Relaxed structures from a DFT study of interstitial H in amorphous In-Ga-Zn oxide (In:Ga:Zn = 4:1:1)

They can include metastable forms and reference structures, such as a clean host or a free molecule. Learned potentials proposed many of the starting structures, and made any amorphous part.

A periodic cell (Ga12HIn48O102Zn12, charge +1), relaxed in HSE06:
175
Lattice="13.2307 0 0 0 13.2307 0 0 0 13.2307" pbc="T T T"
Ga 2.548 9.92 0.118
O 6.345 12.347 0.247
In 8.046 0.276 0.291
O 10.982 4.645 0.313
O 0.754 9.691 0.282
In 7.283 8.734 0.411
O 3.411 2.07 0.539
Ga 10.948 2.863 0.495
In 9.408 5.991 0.645
Ga 12.703 8.323 0.851
In 4.598 5.906 0.998
In 12.921 11.352 0.961
O 11.491 9.762 1.122
O 8.681 10.095 1.13
In 7.144 3.692 1.167
O 1.136 12.943 1.231
Zn 5.083 11.308 1.253
In 1.871 3.483 1.449
O 11.136 7.102 1.416
O 11.429 12.807 1.419
O 3.376 10.361 1.684
O 3.95 12.936 1.782
Ga 4.488 1.441 1.938
O 0.375 5.115 1.864
O 8.345 7.441 1.943
In 12.786 1.068 2.114
O 6.153 9.836 2.092
O 6.241 2.025 2.194
O 8.73 4.513 2.198
O 3.239 4.791 2.194
O 3.612 7.355 2.189
O 11.059 2.392 2.274
In 10.019 8.778 2.299
Zn 1.904 6.417 2.416
O 0.414 7.736 2.411
O 8.371 13.049 2.442
O 6.015 5.175 2.549
Zn 2.292 11.804 2.605
H 5.095 12.761 2.822
In 7.649 11.027 2.898
O 0.918 2.383 2.955
In 4.493 8.972 2.999
O 0.425 10.847 3.076
In 12.097 6.252 3.169
In 10.336 12.463 3.151
O 3.77 2.262 3.392
O 5.858 12.621 3.445
In 7.482 6.414 3.499
O 9.631 10.494 3.636
In 10.054 3.563 3.67
In 4.772 4.022 3.77
In 7.179 1.119 3.95
O 11.382 8.236 3.88
O 12.111 0.126 3.991
In 0.075 9.056 4.019
O 10.474 5.47 4.241
O 1.931 12.692 4.272
O 5.907 7.878 4.363
O 3.848 10.244 4.471
In 2.4 1.362 4.554
Zn 0.128 3.58 4.64
O 8.594 2.49 4.658
O 0.188 5.551 4.707
O 8.622 7.851 4.889
O 6.967 10.797 5.001
In 0.152 11.948 4.953
O 9.581 13 5.047
O 5.996 2.733 5.062
O 3.972 5.187 5.213
O 7.562 5.312 5.227
O 1.481 8.062 5.22
O 11.577 2.915 5.324
Zn 4.637 6.883 5.286
In 5.095 11.84 5.252
In 10.365 9.251 5.428
O 12.278 10.216 5.622
O 1.36 2.585 5.714
In 11.175 0.88 5.783
Ga 7.593 3.578 5.832
O 6.702 0.142 5.942
In 7.154 8.916 5.863
O 3.867 0.274 5.966
In 9.385 6.15 6.043
Ga 0.89 6.514 6.11
In 2.855 9.42 6.115
In 8.313 12.072 6.338
O 1.505 10.927 6.638
O 10.655 7.606 6.722
O 8.916 10.077 6.731
In 5.322 1.634 6.777
O 3.809 7.725 6.805
O 12.561 12.832 6.774
O 9.381 4.251 6.984
Zn 3.614 4.809 7.024
O 4.363 10.871 7.005
O 1.63 5.103 7.173
In 11.226 3.402 7.439
In 2.764 12.379 7.408
O 3.85 2.954 7.549
Zn 12.869 10.821 7.524
O 10.266 1.508 7.563
O 6.946 3.395 7.58
In 1.672 2.823 7.71
O 0.306 7.212 7.761
O 6.402 8.678 7.844
O 8.171 6.283 8.099
O 12.877 2.398 8.238
O 1.97 0.821 8.364
In 11.68 7.771 8.419
O 8.884 12.273 8.385
O 12.067 5.11 8.502
Ga 8.198 4.474 8.583
In 4.721 7.342 8.614
Zn 9.529 10.376 8.61
In 12.984 0.424 8.724
O 11.507 9.884 8.679
O 5.369 1.042 8.793
O 4.324 5.358 8.783
Ga 0.696 5.535 8.766
In 5.088 10.508 8.87
Zn 5.399 3.495 8.994
Ga 7.606 7.744 9
Ga 9.748 0.586 9.052
O 0.342 11.773 9.243
O 3.462 11.944 9.388
Zn 6.94 0.142 9.453
O 1.493 3.818 9.607
O 8.861 8.859 9.654
O 9.636 4.051 9.823
O 4.117 8.934 9.783
In 3.486 0.966 9.88
O 8.361 1.273 10.033
O 6.36 11.612 9.994
O 11.282 0.351 10.057
O 6.967 4.138 10.144
Ga 11.137 5.068 10.125
O 1.641 6.351 10.134
O 10.948 6.94 10.223
O 6.32 7.194 10.232
Zn 2.027 11.084 10.331
O 4.153 2.989 10.549
O 0.867 9.572 10.452
In 3.08 4.845 10.571
In 12.331 10.655 10.59
Ga 9.85 8.199 11.101
O 1.71 1.087 11.234
O 12.344 4.316 11.242
In 0.545 2.789 11.326
In 8.457 2.96 11.322
In 1.334 7.891 11.395
O 10.771 9.687 11.547
O 4.412 0.421 11.729
In 6.455 5.555 11.666
In 4.822 8.126 11.656
O 4.265 6.015 11.754
In 5.334 11.739 11.779
In 11.169 0.295 12.213
O 2.989 11.378 12.226
O 12.501 11.947 12.191
In 5.019 2.372 12.321
O 5.767 9.787 12.444
O 8.839 7.585 12.471
O 2.969 8.349 12.548
O 9.439 12.402 12.523
O 13.096 7.221 12.648
O 9.723 1.915 12.74
O 7.061 2.012 12.748
O 1.489 4.087 12.692
O 8.147 4.702 12.662
In 2.536 0.165 12.959
Zn 10.039 10.662 13.048
O 12.473 1.914 13.062
In 12.916 5.243 13.094
O 5.477 4.208 13.215
O 6.046 7.103 13.227

A periodic cell (Ga12HIn48O102Zn12, charge -1), relaxed in r2SCAN:
175
Lattice="13.2307 0 0 0 13.2307 0 0 0 13.2307" pbc="T T T"
O 5.378 4.161 0.028
O 6.005 7.091 0.051
O 3.024 1.978 0.231
O 0.779 9.739 0.211
O 10.962 4.698 0.306
Ga 2.602 9.796 0.328
In 8.005 0.445 0.429
In 7.308 8.719 0.403
Ga 10.939 2.921 0.504
O 6.337 12.41 0.528
In 9.377 6.009 0.639
Ga 12.71 8.364 0.826
In 12.886 11.385 0.917
In 4.521 5.896 1.01
O 11.495 9.788 1.111
O 8.682 10.131 1.137
In 7.103 3.699 1.182
In 1.892 3.396 1.273
O 1.063 12.915 1.304
O 11.127 7.139 1.383
Zn 4.827 11.301 1.355
O 11.388 12.85 1.4
O 3.779 12.911 1.744
O 0.351 5.071 1.796
O 8.339 7.476 1.941
O 6.036 9.858 2.016
O 3.104 10.203 2.032
In 12.771 1.087 2.096
O 6.65 1.843 2.122
O 8.702 4.595 2.246
O 3.181 4.699 2.205
Ga 5.07 0.819 2.344
O 11.07 2.448 2.277
O 3.569 7.269 2.31
In 10.017 8.819 2.303
O 0.427 7.751 2.371
O 5.988 5.134 2.543
Zn 1.854 6.303 2.533
O 8.502 13.023 2.462
Zn 2.166 11.799 2.7
In 7.558 11.108 2.792
O 0.962 2.382 2.905
In 12.094 6.283 3.123
In 4.475 8.921 3.078
O 0.287 10.914 3.12
O 4.002 2.088 3.177
In 10.396 12.395 3.18
In 7.501 6.367 3.467
O 5.954 12.815 3.457
In 10.113 3.633 3.681
In 4.735 3.938 3.733
O 9.621 10.487 3.666
O 11.399 8.249 3.874
O 12.092 0.177 4.01
In 0.086 9.085 4.01
In 7.502 1.01 4.097
O 10.492 5.546 4.268
In 2.483 1.385 4.354
O 5.924 7.847 4.35
O 1.932 12.69 4.389
Zn 0.223 3.605 4.525
O 0.334 5.609 4.555
O 3.98 10.24 4.58
O 8.718 2.559 4.746
O 8.617 7.872 4.871
O 7.006 10.82 4.936
O 6.071 2.708 5.011
In 0.107 11.99 5.027
O 9.502 13.088 5.03
O 3.98 5.153 5.183
O 1.544 8.113 5.157
In 5.178 11.909 5.214
O 11.664 2.988 5.258
O 7.516 5.349 5.25
Zn 4.658 6.843 5.262
In 10.346 9.261 5.426
O 1.615 2.759 5.525
O 12.242 10.232 5.672
In 11.173 0.945 5.806
Ga 7.595 3.608 5.829
In 7.121 8.94 5.844
O 3.954 0.344 5.859
Ga 0.964 6.558 6.029
O 6.774 0.14 6.098
In 9.334 6.203 6.071
In 2.89 9.446 6.165
In 8.363 12.053 6.41
O 10.656 7.621 6.716
O 1.481 10.917 6.659
In 5.358 1.689 6.768
O 3.777 7.672 6.782
O 8.876 10.045 6.77
O 12.534 12.891 6.817
O 9.368 4.301 6.983
Zn 3.657 4.883 7.027
O 4.404 10.946 7.044
O 1.656 5.159 7.093
In 2.783 12.43 7.248
In 11.241 3.495 7.366
O 10.198 1.624 7.522
O 3.887 3.026 7.526
In 1.705 2.893 7.57
O 6.929 3.397 7.564
Zn 12.797 10.901 7.554
O 0.35 7.262 7.676
O 6.356 8.642 7.815
O 12.903 2.45 7.993
O 2.008 0.872 8.127
O 8.155 6.295 8.109
In 11.714 7.739 8.402
O 9.135 12.255 8.384
O 12.042 5.22 8.475
Ga 8.146 4.48 8.583
In 4.681 7.367 8.631
Zn 9.548 10.352 8.642
Ga 0.729 5.6 8.707
O 11.489 9.833 8.692
O 5.283 1.143 8.818
O 4.272 5.378 8.822
In 13.125 0.591 8.892
Ga 9.788 0.66 9.025
Zn 5.293 3.479 9.047
Ga 7.551 7.757 8.992
In 4.944 10.648 8.999
O 0.151 11.819 9.24
O 3.299 12.006 9.353
Zn 6.822 0.313 9.548
O 1.431 3.929 9.482
O 8.798 8.875 9.658
O 9.573 4.088 9.834
O 4.07 8.96 9.823
In 3.355 0.978 9.861
O 8.351 1.316 9.971
O 6.353 11.739 9.996
O 11.291 0.67 10.103
O 6.894 4.139 10.124
Ga 11.071 5.117 10.087
O 1.634 6.45 10.102
O 10.91 6.975 10.222
O 6.285 7.174 10.232
Zn 1.785 11.354 10.345
O 0.865 9.643 10.412
O 1.265 1.145 10.635
O 4.021 2.986 10.588
In 12.254 10.6 10.599
In 2.968 4.858 10.652
Ga 9.78 8.198 11.092
In 0.457 2.877 11.238
O 12.26 4.377 11.222
In 8.371 2.963 11.315
In 1.395 7.995 11.392
O 10.664 9.693 11.573
O 4.364 0.333 11.672
In 6.367 5.525 11.677
In 4.862 8.174 11.68
O 4.233 6.03 11.774
H 1.652 12.184 11.809
In 5.601 11.735 11.941
In 11.068 0.371 12.211
O 6.168 9.709 12.165
O 12.235 11.903 12.195
In 4.827 2.304 12.413
O 1.494 4.235 12.515
O 8.795 7.529 12.45
O 9.299 12.502 12.526
O 6.93 1.987 12.609
O 13.081 7.306 12.585
O 8.073 4.688 12.693
O 3.013 8.269 12.66
O 9.628 1.995 12.828
O 3.706 11.128 12.824
In 12.898 5.324 13.044
Zn 9.991 10.782 13.023
O 12.444 1.972 13.063
In 2.647 13.162 13.073

A periodic cell (Ga12HIn48O102Zn12, charge -1), relaxed in HSE06:
175
Lattice="13.2307 0 0 0 13.2307 0 0 0 13.2307" pbc="T T T"
O 5.389 4.173 0.022
O 6.015 7.085 0.034
O 3.049 1.995 0.253
O 10.963 4.686 0.303
O 0.805 9.749 0.257
Ga 2.627 9.814 0.322
In 7.999 0.433 0.421
In 7.319 8.707 0.391
Ga 10.928 2.909 0.503
O 6.348 12.403 0.501
In 9.383 5.996 0.639
Ga 12.738 8.367 0.844
In 12.891 11.385 0.916
In 4.565 5.893 1.026
O 11.515 9.777 1.112
O 8.694 10.104 1.126
In 7.104 3.689 1.17
In 1.904 3.404 1.296
O 1.057 12.914 1.31
O 11.138 7.125 1.389
Zn 4.845 11.335 1.371
O 11.396 12.827 1.43
O 0.349 5.099 1.825
O 3.784 12.94 1.754
O 8.349 7.461 1.938
O 6.058 9.874 2.022
O 3.147 10.223 2.023
In 12.759 1.079 2.1
O 6.619 1.861 2.144
O 8.699 4.575 2.225
O 3.194 4.722 2.191
O 11.066 2.447 2.277
O 3.599 7.3 2.26
In 10.031 8.807 2.281
Ga 5.045 0.853 2.387
O 0.432 7.758 2.396
O 6.001 5.123 2.549
Zn 1.876 6.342 2.462
O 8.482 13.009 2.464
Zn 2.159 11.796 2.703
In 7.587 11.082 2.793
O 0.949 2.378 2.892
In 12.097 6.282 3.132
In 4.502 8.934 3.065
O 0.306 10.898 3.139
O 3.976 2.115 3.22
In 10.381 12.396 3.185
In 7.515 6.357 3.462
O 5.931 12.834 3.476
O 9.623 10.479 3.645
In 10.094 3.616 3.674
In 4.747 3.948 3.743
O 11.395 8.25 3.865
O 12.077 0.164 4.014
In 0.072 9.082 4.025
In 7.482 1.003 4.095
O 10.489 5.519 4.245
O 5.936 7.839 4.326
In 2.443 1.399 4.351
O 1.908 12.712 4.383
Zn 0.193 3.612 4.56
O 0.252 5.607 4.623
O 3.999 10.22 4.591
O 8.692 2.551 4.724
O 8.629 7.852 4.866
O 7.002 10.815 4.927
O 6.059 2.707 5.031
In 0.099 11.986 5.017
O 9.5 13.081 5.034
O 4.021 5.169 5.18
O 7.546 5.332 5.234
O 1.506 8.122 5.195
In 5.178 11.901 5.221
O 11.642 2.958 5.268
Zn 4.665 6.873 5.281
In 10.345 9.247 5.411
O 1.593 2.757 5.539
O 12.227 10.235 5.662
In 11.171 0.924 5.811
Ga 7.592 3.598 5.83
In 7.142 8.931 5.807
O 3.943 0.325 5.86
O 6.765 0.128 6.096
In 9.354 6.176 6.057
Ga 0.927 6.564 6.053
In 2.88 9.456 6.156
In 8.358 12.052 6.401
O 10.649 7.612 6.704
O 8.887 10.054 6.738
O 1.484 10.926 6.652
In 5.328 1.674 6.753
O 3.775 7.704 6.779
O 12.543 12.887 6.806
O 9.389 4.279 6.973
Zn 3.639 4.879 7.009
O 1.648 5.171 7.105
O 4.387 10.959 7.057
In 2.764 12.441 7.243
In 11.245 3.469 7.368
O 10.216 1.6 7.531
O 3.879 3.028 7.516
Zn 12.787 10.914 7.549
In 1.699 2.89 7.58
O 6.946 3.397 7.569
O 0.309 7.248 7.703
O 6.405 8.54 7.741
O 12.908 2.444 8.007
O 2.011 0.879 8.133
O 8.221 6.261 8.119
In 11.679 7.739 8.397
O 9.108 12.251 8.374
O 12.04 5.182 8.481
Ga 8.174 4.458 8.584
In 4.725 7.385 8.595
Zn 9.543 10.342 8.621
Ga 0.713 5.597 8.717
O 11.491 9.827 8.691
O 5.271 1.15 8.801
O 4.295 5.405 8.786
In 13.119 0.598 8.909
Ga 9.772 0.647 9.027
Zn 5.318 3.465 9.025
Ga 7.579 7.721 8.964
In 4.873 10.7 9.02
O 0.124 11.829 9.254
O 3.256 12.031 9.356
Zn 6.803 0.315 9.546
O 1.451 3.942 9.486
O 8.806 8.853 9.637
O 9.582 4.069 9.848
O 4.122 8.959 9.796
In 3.347 0.995 9.866
O 8.34 1.308 9.978
O 6.304 11.747 10.006
O 11.274 0.643 10.099
O 6.906 4.132 10.129
Ga 11.076 5.104 10.089
O 1.628 6.45 10.108
O 10.909 6.965 10.212
O 6.31 7.166 10.212
Zn 1.748 11.402 10.38
O 0.864 9.67 10.474
O 1.252 1.184 10.614
O 4.031 3.001 10.579
In 3.022 4.893 10.568
In 12.242 10.593 10.6
Ga 9.777 8.19 11.083
In 0.476 2.908 11.248
O 12.275 4.394 11.229
In 8.365 2.956 11.321
In 1.397 7.993 11.389
O 10.652 9.689 11.553
O 4.359 0.36 11.666
In 6.377 5.524 11.666
O 4.253 6.036 11.735
In 4.882 8.162 11.658
H 1.635 12.261 11.847
In 5.589 11.727 11.949
In 11.068 0.372 12.2
O 6.155 9.7 12.183
O 12.2 11.881 12.207
In 4.824 2.323 12.406
O 8.815 7.522 12.455
O 9.312 12.513 12.545
O 6.925 1.994 12.633
O 1.452 4.211 12.576
O 13.128 7.297 12.621
O 3.029 8.316 12.608
O 8.071 4.687 12.688
O 9.615 1.995 12.827
O 3.704 11.166 12.826
Zn 10.006 10.783 13.016
O 12.411 1.943 13.059
In 12.892 5.324 13.072
In 2.666 13.187 13.103

A periodic cell (Ga12HIn48O102Zn12, charge -1), relaxed in r2SCAN:
175
Lattice="13.2307 0 0 0 13.2307 0 0 0 13.2307" pbc="T T T"
Ga 2.585 9.948 0.141
O 12.249 1.857 0.2
Ga 10.634 2.829 0.233
O 0.777 9.639 0.258
In 7.286 8.8 0.42
O 6.378 12.404 0.423
In 8.013 0.468 0.601
O 3.558 2.073 0.595
In 9.437 6.061 0.61
O 10.99 4.545 0.685
Ga 12.728 8.276 0.851
In 4.656 5.876 0.969
In 12.893 11.301 0.956
In 7.362 3.587 1.054
O 11.496 9.707 1.067
O 8.712 10.161 1.148
O 1.053 12.891 1.192
O 9.18 2.264 1.297
In 1.977 3.367 1.352
O 11.156 7.085 1.407
O 3.69 12.912 1.513
O 11.384 12.705 1.555
O 3.346 10.351 1.738
Zn 5.118 11.6 1.691
O 0.446 5.055 1.919
O 8.343 7.558 1.923
O 6.371 1.909 2.019
In 12.805 1.011 2.084
Ga 4.632 1.148 2.082
O 3.26 4.752 2.134
O 6.129 9.882 2.084
O 8.599 4.837 2.224
O 3.623 7.316 2.179
In 10.051 8.786 2.3
Zn 1.938 6.358 2.383
O 0.441 7.699 2.407
O 5.975 5.2 2.553
Zn 2.246 11.826 2.567
O 8.372 12.95 2.68
O 1.065 2.225 2.823
H 11.416 2.593 2.939
In 7.69 10.961 2.919
In 4.466 8.972 2.964
In 12.119 6.18 3.148
O 0.385 10.86 3.079
In 9.912 3.522 3.255
In 10.374 12.419 3.316
O 5.589 12.883 3.317
O 3.873 2.178 3.398
In 7.488 6.398 3.432
In 4.761 4.004 3.713
O 9.667 10.43 3.702
In 7.148 1.095 3.924
O 11.406 8.173 3.882
In 0.085 9.047 4.001
O 12.149 0.239 4.052
O 10.565 5.272 4.216
O 5.896 7.885 4.339
O 1.971 12.692 4.265
O 3.879 10.281 4.445
In 2.312 1.432 4.453
O 8.664 2.461 4.575
O 0.212 5.698 4.769
O 8.647 7.809 4.852
O 6.046 2.745 4.993
O 6.919 10.822 4.957
In 0.174 11.972 4.96
In 5.032 11.975 5.127
Zn 0.016 3.866 5.171
O 3.916 5.173 5.171
O 7.585 5.295 5.186
Zn 4.617 6.856 5.196
O 1.564 8.151 5.18
O 9.722 12.926 5.24
In 10.38 9.194 5.439
O 12.282 10.215 5.626
O 1.349 2.627 5.76
Ga 7.663 3.554 5.771
In 7.143 8.891 5.821
O 6.687 0.16 5.932
In 11.226 0.982 5.864
In 9.461 6.057 5.935
O 3.817 0.373 5.972
O 11.79 2.967 5.969
Ga 0.985 6.665 6.128
In 2.939 9.484 6.115
In 8.247 12.02 6.316
O 1.516 10.946 6.611
In 5.328 1.695 6.743
O 10.723 7.513 6.691
O 8.875 9.996 6.696
O 3.784 7.688 6.755
O 12.648 12.879 6.787
O 9.322 4.166 6.946
Zn 3.64 4.883 7.015
O 4.393 10.952 6.985
O 1.641 5.181 7.14
In 2.737 12.447 7.388
O 3.865 3.027 7.536
O 6.875 3.392 7.509
Zn 12.909 10.8 7.51
In 1.73 2.853 7.742
O 10.455 1.364 7.794
O 0.403 7.359 7.779
O 6.368 8.689 7.818
In 11.102 3.37 7.914
O 8.162 6.327 8.007
O 1.91 0.877 8.383
In 11.712 7.775 8.415
O 8.764 12.134 8.365
Ga 8.135 4.529 8.46
O 12.151 5.24 8.608
In 4.704 7.382 8.586
O 11.484 9.889 8.622
Zn 9.518 10.332 8.558
In 12.909 0.382 8.766
O 5.281 1.065 8.771
O 4.323 5.39 8.799
Ga 0.79 5.678 8.766
In 5.038 10.599 8.908
O 12.804 2.404 9.034
Zn 5.361 3.509 8.992
Ga 7.584 7.754 8.952
Ga 9.688 0.34 9.093
O 0.402 11.753 9.195
O 3.384 11.97 9.373
Zn 6.8 0.153 9.489
O 1.577 3.966 9.522
O 9.732 4.142 9.611
O 8.829 8.867 9.623
O 8.286 1.251 9.813
O 4.091 8.964 9.775
In 3.451 0.951 9.927
O 7.004 4.195 10.05
O 11.182 12.981 10.023
O 6.298 11.653 10.098
Ga 11.141 5.217 10.204
O 1.723 6.447 10.166
O 6.325 7.187 10.213
O 10.96 7.067 10.281
Zn 1.992 11.05 10.36
O 0.735 9.592 10.469
In 12.22 10.808 10.525
O 4.169 3.011 10.577
In 3.107 4.876 10.654
In 0.472 2.859 11.017
In 8.45 2.925 11.086
Ga 9.816 8.326 11.106
O 1.675 1.137 11.26
O 12.236 4.371 11.359
In 1.291 7.957 11.465
O 10.618 9.895 11.514
In 4.845 8.127 11.645
O 4.438 0.412 11.731
In 6.566 5.58 11.674
O 10.236 2.182 11.796
O 4.305 6.012 11.839
In 5.362 11.744 11.977
In 11.18 0.31 12.171
O 2.977 11.36 12.189
O 12.53 11.988 12.218
In 5.07 2.359 12.367
O 5.883 9.763 12.353
O 7.147 1.996 12.532
O 8.34 4.703 12.54
O 8.839 7.633 12.454
O 1.455 3.998 12.594
O 3.002 8.372 12.554
O 13.102 7.121 12.685
O 9.392 12.633 12.698
In 2.541 0.197 12.983
Zn 9.97 10.84 13.073
O 5.663 4.222 13.178
In 12.903 5.125 13.205
O 6.111 7.112 13.224

A periodic cell (Ga12HIn48O102Zn12, charge -1), relaxed in HSE06:
175
Lattice="13.2307 0 0 0 13.2307 0 0 0 13.2307" pbc="T T T"
In 12.88 5.103 0.001
Ga 2.603 9.952 0.136
O 12.163 1.787 0.255
Ga 10.596 2.804 0.264
O 0.803 9.632 0.288
In 7.292 8.789 0.415
O 6.367 12.416 0.426
In 7.995 0.47 0.603
O 3.557 2.084 0.598
In 9.433 6.05 0.615
O 10.963 4.529 0.655
Ga 12.754 8.254 0.862
In 7.349 3.582 1.045
In 4.677 5.885 0.985
In 12.893 11.274 0.955
O 11.517 9.669 1.06
O 8.721 10.134 1.137
O 1.046 12.869 1.165
O 9.126 2.251 1.296
In 1.967 3.362 1.391
O 11.162 7.058 1.413
O 3.676 12.936 1.522
O 11.393 12.636 1.608
O 3.368 10.365 1.73
Zn 5.118 11.632 1.717
O 8.351 7.549 1.926
O 6.341 1.933 2.038
O 0.418 5.067 1.953
In 12.8 0.958 2.085
Ga 4.607 1.175 2.092
O 3.252 4.769 2.109
O 6.141 9.898 2.08
O 8.584 4.825 2.217
O 3.637 7.334 2.165
In 10.066 8.772 2.28
Zn 1.939 6.366 2.368
O 0.446 7.701 2.428
O 5.966 5.212 2.573
Zn 2.237 11.833 2.563
O 8.35 12.934 2.693
O 1.038 2.195 2.813
H 11.356 2.603 2.948
In 4.485 8.985 2.947
In 7.713 10.937 2.91
O 0.398 10.852 3.093
In 12.117 6.18 3.163
In 9.88 3.538 3.283
In 10.355 12.418 3.337
O 5.556 12.914 3.337
O 3.831 2.212 3.396
In 7.495 6.394 3.434
In 4.759 4.009 3.713
O 9.669 10.418 3.687
In 7.125 1.097 3.917
O 11.408 8.181 3.872
In 0.079 9.05 4.002
O 12.14 0.234 4.065
O 10.554 5.28 4.218
O 5.911 7.894 4.318
O 1.94 12.715 4.262
In 2.282 1.443 4.445
O 3.904 10.276 4.446
O 8.624 2.463 4.566
O 0.17 5.717 4.812
O 8.652 7.796 4.856
O 6.931 10.825 4.947
O 6.021 2.742 5.004
In 0.164 11.967 4.956
In 5.045 11.969 5.133
Zn 0.017 3.878 5.202
O 3.943 5.195 5.152
O 7.601 5.287 5.18
Zn 4.621 6.888 5.193
O 1.533 8.177 5.214
O 9.727 12.938 5.252
In 10.381 9.184 5.426
O 12.273 10.224 5.619
O 1.389 2.666 5.766
Ga 7.647 3.55 5.771
In 7.162 8.896 5.79
O 6.682 0.151 5.93
In 11.243 0.969 5.878
In 9.464 6.046 5.943
O 3.812 0.354 5.969
O 11.812 2.94 5.99
Ga 0.957 6.688 6.149
In 2.935 9.506 6.1
In 8.251 12.025 6.305
O 1.522 10.956 6.616
In 5.302 1.679 6.723
O 10.71 7.517 6.689
O 3.797 7.735 6.735
O 8.89 10.012 6.668
O 12.667 12.88 6.795
O 9.344 4.151 6.94
Zn 3.628 4.871 6.98
O 4.393 10.962 6.993
O 1.646 5.215 7.146
In 2.728 12.456 7.38
O 3.867 3.03 7.529
O 6.902 3.377 7.511
Zn 12.904 10.81 7.511
O 10.496 1.353 7.812
In 1.738 2.839 7.753
O 0.36 7.357 7.8
O 6.423 8.621 7.762
In 11.116 3.36 7.915
O 8.215 6.295 8.016
O 8.768 12.141 8.347
O 1.926 0.876 8.387
In 11.677 7.784 8.414
Ga 8.168 4.504 8.461
In 4.76 7.413 8.531
Zn 9.513 10.329 8.542
O 12.161 5.207 8.608
O 11.487 9.889 8.626
O 4.381 5.425 8.723
In 12.893 0.383 8.777
O 5.276 1.088 8.761
Ga 0.78 5.684 8.764
Ga 7.614 7.723 8.932
In 4.987 10.649 8.926
O 12.85 2.398 9.034
Zn 5.406 3.452 8.973
Ga 9.683 0.342 9.091
O 0.374 11.76 9.223
O 3.353 11.983 9.366
Zn 6.79 0.173 9.491
O 1.617 3.977 9.514
O 9.751 4.121 9.61
O 8.849 8.845 9.602
O 4.148 8.96 9.745
O 8.288 1.249 9.82
In 3.454 0.955 9.935
O 11.172 12.999 10.032
O 7.025 4.185 10.051
O 6.262 11.679 10.099
Ga 11.154 5.2 10.2
O 1.732 6.449 10.153
O 6.357 7.183 10.2
O 10.96 7.053 10.27
Zn 1.965 11.078 10.388
In 3.209 4.935 10.501
O 0.733 9.597 10.519
In 12.212 10.79 10.538
O 4.187 3.028 10.565
In 0.522 2.891 11.008
In 8.441 2.92 11.1
Ga 9.814 8.31 11.101
O 1.697 1.149 11.266
O 12.265 4.379 11.35
In 1.304 7.942 11.465
O 10.601 9.886 11.501
In 4.872 8.133 11.621
O 4.445 0.426 11.728
In 6.565 5.579 11.666
O 10.211 2.184 11.815
O 4.334 6.021 11.781
In 5.369 11.751 11.991
In 11.153 0.311 12.166
O 2.989 11.376 12.196
O 12.459 11.959 12.237
O 5.901 9.766 12.343
In 5.048 2.384 12.369
O 7.118 2.002 12.534
O 8.317 4.707 12.546
O 8.852 7.623 12.459
O 3.024 8.402 12.505
O 1.352 3.912 12.689
O 13.159 7.093 12.715
O 9.384 12.643 12.729
In 2.552 0.209 12.989
Zn 9.97 10.842 13.064
O 5.655 4.238 13.185
O 6.103 7.118 13.215
